Relaxed structures from a DFT study of an ordered monolayer of the thiol C18H38S (R-SH → RS* + ½ H2, R = octadecyl) on bare Au(111)

They can include metastable forms, forms that only their symmetry keeps from distorting, and reference structures, such as a clean host or a free molecule. Many lattices were held, and may come from another functional. Learned potentials proposed many of the starting structures, and made any amorphous part.

A slab (20 Au, 36 C, 74 H and 2 S atoms), relaxed in rev-vdW-DF2 with the first 10 atoms held:
132
Lattice="-1.4497 7.5328 0 -4.3491 -2.5109 0 0 0 48" pbc="T T F"
Au -4.349 -0.837 1
Au -1.45 -0.837 1
Au -2.899 1.674 1
Au -4.349 4.185 1
Au -1.45 4.185 1
Au -2.899 -1.674 3.367
Au -4.349 0.837 3.367
Au -1.45 0.837 3.367
Au -2.899 3.348 3.367
Au -1.45 5.859 3.367
Au -2.859 -0.1 5.722
Au -4.332 2.54 5.744
Au -1.388 2.483 5.666
Au -2.867 4.988 5.814
Au -1.449 7.499 5.896
Au -2.799 1.589 7.945
Au -1.381 4.079 8.053
Au -4.282 -0.952 8.235
Au -4.326 4.024 8.296
Au -2.869 6.675 8.353
S -4.881 0.501 10.162
S -3.226 5.093 10.251
H -2.815 2.364 10.7
H -1.664 1.027 10.961
C -1.828 2.107 11.114
H -3.503 -1.061 11.272
C -4.295 5.659 11.619
H -1.744 7.003 11.911
H -4.617 3.551 12.077
C -5.067 4.532 12.313
H -3.57 6.101 12.325
C -1.737 2.484 12.589
H -1.968 3.56 12.704
H -0.699 2.349 12.943
H -2.501 0.572 13.245
H -3.727 1.837 13.164
C -2.678 1.643 13.457
C -5.066 4.75 13.83
H -3.905 -1.736 14.049
H -4.026 4.646 14.193
H -1.419 5.277 14.359
H -2.677 6.524 14.38
C -1.619 6.331 14.638
C -2.5 1.891 14.955
H -1.447 1.69 15.235
H -2.671 2.963 15.176
H -3.287 -0.03 15.561
H -4.478 1.276 15.59
C -3.423 1.038 15.826
C -1.421 6.514 16.144
H -0.101 0.054 16.395
H -4.722 3.76 16.404
H -2.255 4.611 16.755
H -3.413 5.948 16.782
C -2.363 5.683 17.014
C -3.181 1.218 17.325
H -2.13 0.959 17.559
H -3.292 2.289 17.587
H -4.014 -0.685 17.936
H -0.818 3.166 17.98
C -4.116 0.386 18.203
C -2.106 5.871 18.51
H -5.405 3.09 18.738
H -2.201 6.946 18.764
H -2.953 3.984 19.149
H -4.093 5.335 19.189
C -3.042 5.059 19.406
C -3.851 0.562 19.699
H -2.801 0.287 19.921
H -3.942 1.635 19.961
H -0.351 1.184 20.333
H -1.489 2.536 20.378
C -0.439 2.258 20.593
C -2.762 5.246 20.898
H -1.711 4.969 21.111
H -2.847 6.322 21.153
H -3.61 3.364 21.546
H -4.744 4.718 21.593
C -3.693 4.439 21.803
C -4.506 -0.069 22.085
H -3.456 -0.347 22.298
H -4.59 1.006 22.342
H -1.007 0.56 22.737
H -2.139 1.916 22.786
C -1.088 1.636 22.992
C -3.402 4.626 23.292
H -2.351 4.347 23.5
H -3.484 5.702 23.548
H -4.246 2.744 23.95
H -5.381 4.098 24
C -4.329 3.82 24.204
C -0.793 1.824 24.481
H -4.09 -0.965 24.686
H -0.875 2.9 24.737
H -1.635 -0.059 25.141
H -2.769 1.296 25.194
C -1.716 1.018 25.395
C -4.029 4.012 25.691
H -2.975 3.737 25.892
H -4.112 5.089 25.944
H -4.861 2.13 26.364
H -1.652 5.991 26.416
C -4.946 3.207 26.612
C -1.415 1.207 26.883
H -0.361 0.933 27.084
H -1.501 2.282 27.14
H -2.244 -0.681 27.54
H -3.389 0.664 27.59
C -2.334 0.394 27.795
C -4.633 3.41 28.095
H -3.573 3.148 28.284
H -4.724 4.487 28.342
H -1.083 4.034 28.789
H -2.239 5.368 28.848
C -1.179 5.111 29.032
C -2.043 0.585 29.283
H -0.988 0.324 29.489
H -2.145 1.657 29.542
H -2.835 -1.313 29.938
H -4.008 0.003 29.96
C -2.955 -0.242 30.188
C -5.198 2.814 30.508
H -4.13 2.592 30.674
H -5.324 3.884 30.756
H -1.55 3.402 31.257
H -2.772 4.69 31.317
C -1.701 4.476 31.449
C -2.688 -0.03 31.675
H -1.65 -0.291 31.934
H -2.847 1.021 31.962
H -3.352 -0.648 32.297
H -1.448 4.663 32.503

A slab (20 Au, 36 C, 74 H and 2 S atoms), relaxed in rev-vdW-DF2 with the first 10 atoms held:
132
Lattice="-1.4497 7.5328 0 -4.3491 -2.5109 0 0 0 48" pbc="T T F"
Au -4.349 -0.837 1
Au -1.45 -0.837 1
Au -2.899 1.674 1
Au -4.349 4.185 1
Au -1.45 4.185 1
Au -2.899 -1.674 3.367
Au -4.349 0.837 3.367
Au -1.45 0.837 3.367
Au -2.899 3.348 3.367
Au -1.45 5.859 3.367
Au -2.838 -0.017 5.725
Au -4.3 2.47 5.772
Au -1.456 2.5 5.774
Au -5.741 4.992 5.753
Au -2.822 5.003 5.768
Au -4.315 -0.809 8.025
Au -4.192 4.076 8.089
Au -1.374 4.135 8.241
Au -2.691 6.733 8.155
Au -2.774 1.582 8.296
S -4.014 5.777 9.968
S -4.403 1.836 10.326
H -4.667 -0.511 10.97
H -1.769 2.976 11.316
H -2.021 5.506 11.346
C -0.666 2.96 11.382
C -3.05 5.857 11.544
H -1.554 -0.598 11.791
H -3.704 3.978 12.377
C -3.768 5.054 12.623
H -4.847 5.302 12.6
C -4.543 0.655 12.82
H -3.456 0.461 12.889
H -4.681 1.717 13.103
H -0.826 1.221 13.562
H -2.038 2.496 13.725
C -0.955 2.29 13.821
C -3.237 5.312 14.036
H -2.163 5.055 14.095
H -3.305 6.395 14.262
H -3.927 3.44 14.873
H -5.098 4.757 14.984
C -4.02 4.523 15.088
C -0.519 2.526 15.269
H -3.794 -0.227 15.379
H -4.958 1.095 15.501
H -1.235 0.645 16.071
H -2.406 1.964 16.167
C -1.331 1.727 16.289
C -3.586 4.789 16.529
H -2.514 4.542 16.651
H -3.673 5.873 16.745
H -4.321 2.92 17.334
H -5.484 4.247 17.414
C -4.412 4.004 17.549
C -0.916 1.99 17.738
H -4.194 -0.768 17.867
H -1.002 3.074 17.951
H -1.653 0.124 18.551
H -2.817 1.451 18.624
C -1.745 1.209 18.759
C -4.014 4.265 19.001
H -2.943 4.02 19.141
H -4.105 5.349 19.218
H -4.758 2.394 19.792
H -1.574 6.231 19.863
C -4.853 3.477 20.008
C -1.344 1.479 20.211
H -0.273 1.235 20.35
H -1.436 2.564 20.421
H -2.088 -0.388 21.013
H -3.251 0.94 21.081
C -2.18 0.696 21.224
C -4.465 3.737 21.464
H -3.395 3.494 21.61
H -4.561 4.82 21.68
H -0.864 4.375 22.249
H -2.029 5.701 22.319
C -5.308 2.947 22.466
C -1.789 0.962 22.678
H -0.719 0.717 22.822
H -1.882 2.046 22.89
H -2.539 -0.908 23.47
H -3.701 0.421 23.54
C -2.63 0.176 23.685
C -4.923 3.206 23.923
H -3.853 2.964 24.069
H -5.019 4.289 24.139
H -1.319 3.843 24.71
H -2.486 5.168 24.778
C -1.415 4.926 24.925
C -2.242 0.438 25.14
H -1.172 0.195 25.285
H -2.337 1.521 25.355
H -2.988 -1.435 25.929
H -4.153 -0.109 26
C -3.082 -0.352 26.144
C -1.029 5.189 26.38
H -4.307 2.438 26.524
H -5.474 3.762 26.593
H -1.768 3.318 27.177
H -2.937 4.642 27.247
C -1.865 4.402 27.388
C -2.693 -0.091 27.599
H -1.621 -0.33 27.742
H -2.791 0.992 27.816
H -3.427 -1.967 28.39
H -4.601 -0.649 28.456
C -3.529 -0.884 28.604
C -1.469 4.672 28.84
H -4.743 1.93 28.974
H -1.572 5.755 29.051
H -2.176 2.794 29.651
H -3.363 4.101 29.724
C -2.286 3.877 29.858
C -3.147 -0.617 30.059
H -2.074 -0.846 30.207
H -3.257 0.464 30.273
H -0.702 1.302 30.892
H -5.296 5.035 30.862
C -3.978 -1.417 31.063
C -1.883 4.157 31.306
H -0.802 3.957 31.424
H -2.014 5.235 31.518
H -2.524 2.252 32.157
H -3.753 3.534 32.245
C -2.672 3.332 32.323
C -3.62 -1.116 32.518
H -2.558 -1.336 32.719
H -3.789 -0.052 32.756
H -4.225 -1.713 33.218
H -2.362 3.555 33.356

A slab (20 Au, 36 C, 74 H and 2 S atoms), relaxed in rev-vdW-DF2 with the first 10 atoms held:
132
Lattice="-1.4497 7.5328 0 -4.3491 -2.5109 0 0 0 48" pbc="T T F"
Au -4.349 -0.837 1
Au -1.45 -0.837 1
Au -2.899 1.674 1
Au -4.349 4.185 1
Au -1.45 4.185 1
Au -2.899 -1.674 3.367
Au -4.349 0.837 3.367
Au -1.45 0.837 3.367
Au -2.899 3.348 3.367
Au -1.45 5.859 3.367
Au -1.409 2.435 5.696
Au -4.293 2.489 5.717
Au -2.852 -0.019 5.824
Au -5.744 4.955 5.803
Au -2.896 5.043 5.766
Au -1.422 4.074 7.959
Au -4.378 -0.918 8.159
Au -2.892 1.548 8.203
Au -4.335 4.158 8.213
Au -2.896 6.588 8.293
S -3.774 2.72 10.16
S -1.017 -0.429 10.591
H -1.64 3.834 10.569
H -3.301 0.25 11.128
C -2.279 3.143 11.142
H -3.057 -1.499 11.332
H -1.73 2.189 11.251
C -2.598 -0.511 11.514
H -2.855 4.826 12.35
C -2.655 3.753 12.489
H -4.784 3.45 12.774
C -2.333 -0.3 13.008
H -3.818 2.003 13.045
H -1.752 3.692 13.125
H -2.057 0.753 13.198
C -3.833 3.095 13.214
H -2.907 6.634 13.324
H -4.432 -0.133 13.535
H -3.777 -1.763 13.666
C -3.539 -0.7 13.862
C -3.81 3.366 14.715
H -3.732 4.453 14.902
H -2.886 2.927 15.141
H -1.587 5.823 15.111
H -5.146 1.738 15.194
C -3.324 -0.494 15.362
C -5.016 2.803 15.459
H -3.149 0.578 15.573
H -2.396 -1.013 15.674
H -1.07 2.034 15.904
H -0.324 0.438 15.954
C -4.493 -1.009 16.201
C -4.896 2.928 16.975
H -3.971 2.414 17.305
H -4.761 3.99 17.254
H -1.888 3.805 17.43
H -2.662 5.389 17.425
C -4.296 -0.872 17.711
C -1.739 4.86 17.731
H -3.362 -1.389 18.007
H -4.143 0.192 17.973
H -1.272 0.013 18.227
H -2.048 1.596 18.226
C -1.116 1.07 18.514
C -1.584 4.938 19.247
H -5.004 1.901 19.545
H -1.438 5.992 19.551
H -2.912 3.294 19.703
H -3.692 4.875 19.718
C -0.934 1.159 20.029
C -2.764 4.346 20.011
H -4.351 -1.875 20.32
H -0.786 2.215 20.324
H -2.254 -0.485 20.505
H -3.041 1.094 20.521
C -2.108 0.569 20.809
C -2.598 4.413 21.528
H -1.666 3.888 21.817
H -2.455 5.465 21.837
H -3.919 2.762 21.982
H -4.706 4.339 22.004
C -1.936 0.639 22.326
C -3.775 3.813 22.293
H -1.003 0.117 22.615
H -1.794 1.691 22.635
H -3.249 -1.018 22.786
H -4.043 0.557 22.813
C -3.108 0.035 23.098
C -3.608 3.876 23.81
H -2.674 3.354 24.098
H -3.468 4.928 24.123
H -4.924 2.219 24.257
H -1.366 6.305 24.284
C -2.938 0.098 24.616
C -4.783 3.27 24.573
H -2.004 -0.424 24.901
H -2.796 1.15 24.928
H -4.25 -1.562 25.073
H -0.695 2.523 25.102
C -4.109 -0.51 25.386
C -4.621 3.327 26.091
H -3.689 2.803 26.381
H -4.482 4.378 26.409
H -1.591 4.18 26.522
H -2.381 5.754 26.547
C -1.452 5.229 26.844
C -3.937 -0.447 26.904
H -3.002 -0.969 27.187
H -3.794 0.605 27.216
H -0.902 0.407 27.361
H -1.691 1.983 27.399
C -0.756 1.457 27.678
C -1.312 5.277 28.365
H -4.73 2.247 28.666
H -5.537 3.815 28.694
H -2.62 3.606 28.755
H -3.426 5.17 28.786
C -2.499 4.65 29.093
C -0.578 1.511 29.195
H -4.007 -1.548 29.478
H -4.758 0.046 29.511
H -1.943 -0.105 29.626
H -2.677 1.495 29.716
C -1.76 0.93 29.969
C -2.368 4.689 30.614
H -1.448 4.18 30.944
H -2.32 5.726 30.983
H -3.221 4.196 31.109
C -1.551 0.944 31.483
H -0.638 0.39 31.761
H -1.438 1.973 31.859
H -2.398 0.483 32.015

A slab (12 Au, 18 C, 37 H and 1 S atoms), relaxed in rev-vdW-DF2 with the first 6 atoms held:
68
Lattice="0 5.0219 0 -4.3491 -2.5109 0 0 0 48" pbc="T T F"
Au -1.45 -0.837 1
Au -2.899 1.674 1
Au 0 1.674 1
Au -2.899 -1.674 3.367
Au -1.45 0.837 3.367
Au 0 3.348 3.367
Au -2.869 -0.002 5.729
Au -4.333 2.44 5.784
Au -1.486 2.531 5.779
Au -0.011 1.653 7.988
Au -2.984 1.668 8.288
Au -1.471 4.085 8.281
S -2.054 0.481 10.257
H -3.723 -1.264 10.53
C -3.359 -0.445 11.171
H -4.201 0.245 11.348
H -1.879 3.435 12.247
C -2.792 -1.004 12.472
H -4.074 2.28 12.509
H -2.485 -0.178 13.139
C -3.8 -1.909 13.184
H -0.39 1.163 13.363
H -2.321 2.029 14.336
C -3.279 2.558 14.51
H -0.138 3.275 14.518
H -3.039 -1.624 15.191
C -4.262 1.611 15.195
H -0.877 -0.375 15.348
H -2.8 0.547 16.385
C -3.765 1.071 16.535
H -0.608 1.779 16.526
H -3.543 1.916 17.216
C -0.402 2.627 17.207
H -1.375 3.139 17.349
H -3.291 -0.943 18.4
H -1.101 0.282 18.549
C -4.258 -0.423 18.55
H -4.038 0.423 19.231
C -0.89 1.132 19.227
H -1.861 1.644 19.376
H -3.764 2.599 20.419
C -0.388 0.598 20.569
H -1.585 3.815 20.57
C -1.366 -0.359 21.248
H -0.177 1.447 21.247
H -2.333 0.16 21.398
H -4.25 1.101 22.452
H -2.062 2.322 22.586
C -0.872 4.129 22.592
H -0.664 -0.041 23.269
C -1.859 3.175 23.263
H -2.832 -1.333 23.396
H -0.405 2.131 24.478
H -2.557 0.833 24.604
C -1.377 2.646 24.613
C -2.367 1.691 25.278
H -1.172 3.496 25.291
H -3.344 2.202 25.394
H -0.93 0.657 26.524
H -3.078 -0.643 26.622
C -1.904 1.171 26.639
C -2.902 0.217 27.294
H -1.716 2.025 27.317
H -3.879 0.726 27.392
H -1.479 -0.81 28.591
C -2.445 -0.282 28.664
H -3.175 -0.978 29.108
H -2.309 0.556 29.367

A slab (12 Au, 18 C, 37 H and 1 S atoms), relaxed in rev-vdW-DF2 with the first 6 atoms held:
68
Lattice="0 5.0219 0 -4.3491 -2.5109 0 0 0 48" pbc="T T F"
Au -1.45 -0.837 1
Au -2.899 1.674 1
Au 0 1.674 1
Au -2.899 -1.674 3.367
Au -1.45 0.837 3.367
Au 0 3.348 3.367
Au -1.411 2.512 5.717
Au -2.874 -0.074 5.769
Au -0.029 0.024 5.775
Au -2.876 1.644 7.964
Au -4.323 -0.923 8.267
Au -1.473 -0.84 8.271
S -0.793 2.84 10.273
H -2.782 0.808 10.537
H -3.787 2.278 10.717
C -3.697 1.216 10.999
H -2.582 -0.822 12.385
C -3.617 1.074 12.511
H -2.782 1.73 12.82
H -4.25 -0.964 12.962
C -3.339 -0.337 13.034
H -0.177 4.001 12.987
H -1.792 2.83 14.433
C -2.826 -0.293 14.476
H -1.914 0.337 14.5
H -3.566 0.23 15.114
H -3.411 2.749 15.142
C -2.497 3.373 15.094
H -0.885 1.566 16.424
H -0.956 4.099 16.423
C -1.877 3.486 16.485
C -1.54 2.136 17.112
H -2.563 -0.979 17.154
H -2.465 1.534 17.212
H -4.225 -2.184 18.401
H -4.282 0.343 18.365
C -0.857 2.253 18.472
C -0.511 0.905 19.1
H -1.437 0.309 19.225
H -1.506 2.825 19.164
H -3.22 -0.891 20.316
C -4.149 -1.481 20.446
H -3.178 1.609 20.385
H -0.43 1.616 21.142
C -3.807 2.196 21.082
H -0.386 4.117 21.216
H -2.162 2.917 22.289
H -2.115 0.397 22.379
C -3.09 2.328 22.425
H -3.719 -2.103 23.119
C -2.749 0.987 23.069
H -3.678 0.398 23.201
H -1.112 1.711 24.286
C -2.044 1.125 24.417
H -1.067 4.217 24.387
C -1.712 -0.216 25.068
H -2.677 1.72 25.102
H -2.644 -0.805 25.18
H -0.096 0.497 26.323
C -1.031 -0.09 26.43
H -0.064 3.001 26.385
H -1.677 0.494 27.114
C -0.71 3.582 27.069
H -1.644 2.999 27.168
H -3.442 1.762 28.363
C -0.036 3.705 28.434
H -4.148 0.205 28.861
H -0.686 4.233 29.152

A slab (12 Au, 18 C, 37 H and 1 S atoms), relaxed in rev-vdW-DF2 with the first 6 atoms held:
68
Lattice="0 5.0219 0 -4.3491 -2.5109 0 0 0 48" pbc="T T F"
Au -1.45 -0.837 1
Au -2.899 1.674 1
Au 0 1.674 1
Au -2.899 -1.674 3.367
Au -1.45 0.837 3.367
Au 0 3.348 3.367
Au -4.331 -2.495 5.73
Au -2.945 0.042 5.773
Au -1.449 2.462 5.774
Au -1.487 -0.848 7.983
Au -0.132 1.69 8.248
Au -2.968 1.566 8.297
S -3.483 -1.971 10.21
H -1.437 -0.173 10.55
C -0.565 -0.054 11.211
H -4.281 0.401 11.248
H -0.78 0.778 11.905
C -0.26 3.685 11.968
H -1.213 3.324 12.402
H -2.619 1.674 12.653
C -3.578 1.329 13.082
H -3.038 -0.759 13.159
H -3.906 2.123 13.779
C -3.355 0.036 13.86
H -4.32 -0.301 14.289
H -1.354 0.469 14.549
C -2.329 0.172 14.982
H -1.89 3.082 15.141
H -2.625 0.999 15.652
C -2.15 -1.098 15.81
H -3.118 -1.366 16.278
H -0.106 4.269 16.419
C -1.084 4.061 16.895
H -0.784 1.94 17.182
H -1.31 -0.078 17.52
C -0.961 2.839 17.801
H -3.216 0.502 18.309
H -1.926 2.672 18.319
C -4.19 0.46 18.832
H -4.155 -1.637 19.349
H -4.289 1.425 19.361
C -4.172 -0.661 19.867
H -2.046 -0.74 20.277
H -0.771 1.871 20.441
C -2.989 -0.579 20.833
H -2.921 0.446 21.248
H -3.181 2.424 21.58
C -3.084 -1.574 21.987
H -0.963 3.263 22.4
H -4.019 -1.387 22.55
C -1.896 3.504 22.947
H -1.767 -0.481 23.314
H -2.175 1.527 23.779
C -2.049 2.566 24.142
H -4.293 -0.174 24.608
H -2.989 2.809 24.676
C -0.881 2.62 25.127
H -0.732 3.664 25.465
H -1.276 0.683 26.006
C -1.086 1.721 26.345
H -3.353 -1.15 26.807
H -2.005 2.032 26.878
C -4.261 -0.785 27.323
H -4.037 0.255 27.622
H -0.411 -0.165 28.291
C -0.179 0.878 28.566
H -1.044 1.268 29.129
H -3.663 -1.648 29.247

A slab (28 Au, 36 C, 74 H and 2 S atoms), relaxed in rev-vdW-DF2 with the first 14 atoms held:
140
Lattice="-2.8994 10.0437 0 -4.3491 -2.5109 0 0 0 48" pbc="T T F"
Au -4.349 -0.837 1
Au -1.45 -0.837 1
Au -2.899 1.674 1
Au -4.349 4.185 1
Au -1.45 4.185 1
Au -5.799 6.696 1
Au -2.899 6.696 1
Au -2.899 -1.674 3.367
Au -4.349 0.837 3.367
Au -1.45 0.837 3.367
Au -5.799 3.348 3.367
Au -2.899 3.348 3.367
Au -4.349 5.859 3.367
Au -2.899 8.37 3.367
Au -2.869 -0.015 5.707
Au -1.418 2.571 5.736
Au -4.353 7.558 5.749
Au -4.357 2.544 5.759
Au -2.897 4.995 5.789
Au -5.749 5.069 5.786
Au -2.901 10.014 5.806
Au -2.789 1.631 8.026
Au -2.839 6.703 8.03
Au -4.288 -0.802 8.08
Au -1.343 4.109 8.252
Au -4.166 4.2 8.304
Au -5.71 6.598 8.28
Au -4.197 9.264 8.27
S -5.133 2.951 10.227
S -5.294 8.149 10.17
H -3.06 1.679 10.557
H -3.305 6.837 10.747
H -4.86 0.07 11.064
C -3.899 1.989 11.206
H -5.316 5.461 11.291
C -4.15 7.261 11.314
C -4.582 0.794 11.855
H -3.504 2.693 11.96
C -4.944 6.184 12.039
H -3.755 8.027 12.008
H -1.183 3.638 12.319
H -2.781 -0.25 12.46
H -5.839 6.641 12.502
H -3.246 4.985 12.647
H -0.353 0.693 12.744
C -3.726 0.099 12.916
H -5.362 3.655 12.994
C -4.146 5.436 13.109
C -4.473 -1.079 13.539
H -3.446 0.823 13.705
C -4.996 4.352 13.772
H -1.107 1.784 13.912
H -3.774 6.146 13.874
H -5.905 4.818 14.198
H -5.647 7.907 14.329
H -3.345 3.127 14.461
H -3.305 8.892 14.473
C -3.731 -1.77 14.682
H -5.445 1.757 14.654
C -4.278 3.566 14.867
C -3.082 9.627 15.274
H -3.507 -1.032 15.477
C -5.147 2.457 15.459
H -1.17 -0.041 15.61
H -3.957 4.256 15.672
H -1.741 5.407 15.836
H -5.759 6.019 16.109
H -3.513 1.253 16.217
H -3.454 7.044 16.18
H -1.254 2.363 16.336
C -6.745 6.401 16.436
C -4.469 1.677 16.584
C -3.231 7.762 16.995
C -0.991 3.068 17.149
H -6.532 7.129 17.243
H -4.215 8.151 17.324
H -4.192 2.375 17.399
H -1.952 3.493 17.498
H -5.938 4.109 17.825
H -3.712 -0.625 17.95
H -3.655 5.169 17.883
H -1.446 0.466 18.036
C -2.567 7.02 18.154
C -4.68 -0.209 18.293
C -3.423 5.879 18.702
C -1.199 1.175 18.85
H -4.401 6.281 19.034
H -2.341 7.734 18.968
H -4.427 0.497 19.109
H -2.167 1.591 19.189
H -1.793 4.715 19.524
H -3.868 3.279 19.59
H -6.815 7.542 19.666
H -4.539 8.615 19.745
C -2.767 5.124 19.857
C -0.541 0.417 20.002
C -3.63 3.989 20.407
C -1.4 -0.716 20.558
H -4.604 4.397 20.741
H -2.53 5.833 20.673
H -4.648 -1.383 20.818
H -2.372 -0.308 20.895
H -2.001 2.823 21.225
H -4.077 1.39 21.307
H -2.659 8.174 21.375
H -4.723 6.724 21.469
C -2.972 3.234 21.561
C -3.635 8.578 21.712
C -3.833 2.103 22.12
C -4.485 7.442 22.278
H -2.731 3.946 22.373
H -4.806 2.513 22.457
H -3.395 9.294 22.523
H -5.459 7.846 22.615
H -2.199 0.941 22.93
H -4.261 -0.502 23.044
H -2.839 6.297 23.089
H -4.91 4.851 23.21
C -3.168 1.353 23.273
C -3.811 6.702 23.433
C -4.021 0.224 23.846
C -4.657 5.571 24.013
H -2.92 2.068 24.08
H -4.995 0.63 24.182
H -3.566 7.424 24.236
H -5.622 5.979 24.368
H -2.376 -0.908 24.671
H -0.099 0.13 24.8
H -3.01 4.414 24.801
C -3.35 -0.508 25.009
H -5.102 2.972 24.967
C -3.971 4.827 25.16
C -4.202 -1.64 25.579
C -4.829 3.706 25.743
H -3.117 0.22 25.807
H -0.806 1.254 25.979
H -3.711 5.549 25.956
H -5.767 4.104 26.164
H -6.582 7.874 26.394
H -4.303 3.165 26.546

A slab (28 Au, 36 C, 74 H and 2 S atoms), relaxed in rev-vdW-DF2 with the first 14 atoms held:
140
Lattice="-2.8994 10.0437 0 -4.3491 -2.5109 0 0 0 48" pbc="T T F"
Au -4.349 -0.837 1
Au -1.45 -0.837 1
Au -2.899 1.674 1
Au -4.349 4.185 1
Au -1.45 4.185 1
Au -5.799 6.696 1
Au -2.899 6.696 1
Au -2.899 -1.674 3.367
Au -4.349 0.837 3.367
Au -1.45 0.837 3.367
Au -5.799 3.348 3.367
Au -2.899 3.348 3.367
Au -4.349 5.859 3.367
Au -2.899 8.37 3.367
Au -4.344 -2.487 5.737
Au -4.353 2.54 5.726
Au -1.435 2.507 5.707
Au -2.885 -0.008 5.818
Au -5.799 5.024 5.76
Au -2.937 5.036 5.792
Au -4.28 7.566 5.798
Au -2.955 1.76 8.104
Au -1.437 4.16 8.072
Au -5.735 6.761 8.057
Au -4.266 -0.769 8.166
Au -4.297 4.226 8.249
Au -2.863 6.652 8.313
Au -4.224 9.129 8.259
S -1.205 0.867 10.098
S -5.694 4.457 10.279
H -5.136 2.102 10.695
H -5.485 7.741 10.717
H -3.062 3.363 11.178
H -3.996 -0.279 11.318
C -5.184 3.018 11.311
C -4.358 -1.31 11.474
C -6.094 7.772 11.641
H -6.468 6.747 11.808
C -3.844 3.352 11.961
H -1.63 5.401 12.067
H -3.416 7.168 12.316
H -0.64 1.186 12.379
H -3.896 4.383 12.362
H -1.93 -0.804 12.591
H -3.267 1.387 12.678
C -5.235 8.234 12.821
C -3.445 2.4 13.089
H -1.377 3.034 13.1
C -4.082 7.304 13.191
H -4.484 6.301 13.44
H -2.983 -1.68 13.713
H -4.278 2.301 13.81
C -2.194 2.879 13.827
H -5.797 4.25 14.06
H -2.875 8.841 14.12
H -2.391 3.877 14.265
C -3.295 7.85 14.383
H -1.597 0.91 14.508
H -3.978 -0.083 14.859
C -1.733 1.927 14.93
C -2.171 6.944 14.879
H -2.59 5.953 15.147
H -3.997 8.035 15.221
C -4.785 -0.151 15.612
H -2.533 1.828 15.687
H -3.964 3.869 15.846
H -5.341 5.99 15.816
H -4.905 0.875 16.014
C -5.786 5.011 16.089
H -4.278 -2.122 16.344
C -4.697 4.096 16.644
C -4.36 -1.09 16.74
H -2.226 -0.733 16.653
H -5.147 3.123 16.928
H -6.521 5.227 16.889
C -3.039 -0.706 17.404
H -0.808 1.386 17.506
H -2.135 3.566 17.611
H -3.528 5.665 17.572
H -3.091 0.346 17.748
C -3.969 4.686 17.85
H -5.578 7.382 18.253
C -2.874 3.778 18.407
H -3.425 8.626 18.468
H -4.706 4.903 18.649
C -5.578 8.438 18.584
H -3.314 2.798 18.68
C -4.228 8.763 19.219
H -4.65 0.78 19.349
H -3.472 -1.533 19.353
H -1.738 5.358 19.356
H -1.297 -0.207 19.492
C -2.157 4.365 19.62
C -1.039 3.471 20.154
H -4.016 6.847 20.199
H -6.114 5.403 20.296
H -1.455 2.476 20.411
H -2.894 4.553 20.426
C -3.922 7.919 20.455
C -2.538 8.174 21.046
H -2.793 0.517 21.058
H -4.283 2.55 21.121
H -6.762 6.747 21.239
H -4.692 8.113 21.227
C -4.672 1.542 21.372
C -3.523 0.67 21.877
H -3.909 -0.338 22.131
H -5.403 1.698 22.19
H -4.473 4.774 22.183
H -2.435 6.318 22.15
C -2.28 7.397 22.335
H -0.913 0.254 22.779
H -2.426 2.271 22.831
C -5.235 5.105 22.917
C -2.804 1.262 23.089
H -5.061 6.188 23.059
H -3.037 7.686 23.09
C -1.646 0.403 23.597
H -2.022 -0.607 23.855
H -3.532 1.415 23.909
H -5.163 3.29 24.089
H -2.856 4.291 24.154
C -5.017 4.376 24.241
H -4.909 -0.5 24.547
H -6.272 7.518 24.516
C -0.932 1.002 24.809
C -3.643 4.621 24.86
H -5.799 4.688 24.96
H -3.492 5.708 24.998
C -4.122 -2.37 25.311
H -1.665 1.152 25.625
H -3.028 9.189 25.629
H -3.596 2.821 26.053
H -3.61 -1.905 26.168
H -1.272 3.826 26.168
C -3.451 3.907 26.198
C -2.086 4.162 26.831
H -4.246 4.227 26.895
H -1.932 5.236 27.025
H -1.98 3.629 27.789
